Relaxed structures: Im-3m Nb(110) on P21/c LaVO4(010)

6 cells of Nb(110) on 1 of LaVO4(010), with [001] along [100]; the film is strained by +2.0% and −3.2% in the plane and +1.4% along its normal. The learned potential PET-MAD placed the film on the substrate, for up to three pairs of terminations. DFT then relaxed up to 6 Å on each side of the interface, with the rest of the substrate held and the rest of the film rigid, and the same atoms of each slab alone.

The slab of P21/c LaVO4(010) alone (10 La, 40 O and 10 V atoms), relaxed in r2SCAN+rVV10:
60
Lattice="6.707 0 0 -1.8126 6.7786 0 0 0 32" pbc="T T F"
O 4.454 5.15 7.034
O 0.222 6.565 7.598
V -0.911 5.399 8.056
La 2.387 5.332 8.17
O 2.453 2.802 8.262
O 0.143 4.057 8.325
O 4.662 0.905 8.667
V 3.544 2.06 9.32
La 0.216 1.865 9.42
O 5.062 6.028 9.495
O 4.634 3.218 9.89
O 2.47 1.496 10.55
O 2.429 5.22 10.561
O 0.286 3.504 11.282
O -0.173 0.804 11.688
La 4.691 4.907 11.67
V 1.301 4.756 11.777
O 0.189 5.952 12.219
O 4.477 2.595 12.58
V 5.573 1.352 12.988
La 2.255 1.513 13.049
O 2.265 4.159 13.058
O 4.495 0.11 13.414
O 0.026 1.734 14.204
O 4.868 5.045 14.168
O 0.4 6.669 14.958
O 2.63 2.619 15.314
La 2.639 5.266 15.322
V -0.678 5.427 15.384
O 0.417 4.183 15.791
O 4.677 0.794 16.209
V 3.582 2.037 16.617
La 0.192 1.877 16.678
O 5.077 6.009 16.686
O 4.659 3.279 17.043
O 2.421 1.656 17.833
O 2.474 5.123 17.797
O 0.235 3.499 18.587
O -0.183 0.77 18.943
V 1.313 4.741 19.013
La 4.703 4.902 18.951
O 0.224 5.99 19.377
O 4.434 2.556 19.77
V 5.554 1.364 20.219
La 2.231 1.517 20.312
O 2.259 4.197 20.329
O 4.556 0.098 20.716
O -0.032 1.827 21.447
O 4.932 4.87 21.462
O 0.385 6.581 22.09
O 2.607 2.624 22.493
La 2.678 5.234 22.581
V -0.7 5.438 22.691
O 0.415 4.281 23.361
O 4.414 0.674 23.654
O 4.927 6.197 23.75
La -0.056 1.942 23.843
V 3.354 2.011 23.926
O 4.471 3.197 24.376
O 2.017 1.761 24.958

The strained slab of Im-3m Nb(110) alone (30 Nb atoms), relaxed in r2SCAN+rVV10:
30
Lattice="6.707 0 0 -1.8126 6.7786 0 0 0 22.4" pbc="T T F"
Nb 0.724 0.028 6.571
Nb 4.077 0.026 6.572
Nb 2.359 2.284 6.574
Nb 5.712 2.286 6.575
Nb 0.632 4.548 6.572
Nb 3.987 4.547 6.574
Nb 2.414 0.024 8.825
Nb 5.768 0.024 8.825
Nb 0.693 2.283 8.825
Nb 4.047 2.283 8.825
Nb -1.03 4.544 8.825
Nb 2.323 4.543 8.825
Nb 0.746 0.022 11.2
Nb 4.099 0.022 11.2
Nb 2.377 2.281 11.2
Nb 5.731 2.281 11.2
Nb 0.655 4.541 11.2
Nb 4.009 4.541 11.2
Nb 2.42 0.023 13.577
Nb 5.774 0.023 13.577
Nb 0.698 2.283 13.577
Nb 4.052 2.283 13.577
Nb -1.024 4.543 13.577
Nb 2.33 4.543 13.577
Nb 0.737 0.026 15.829
Nb 4.09 0.026 15.829
Nb 2.368 2.285 15.829
Nb 5.721 2.285 15.829
Nb 0.646 4.545 15.829
Nb 3.999 4.545 15.829
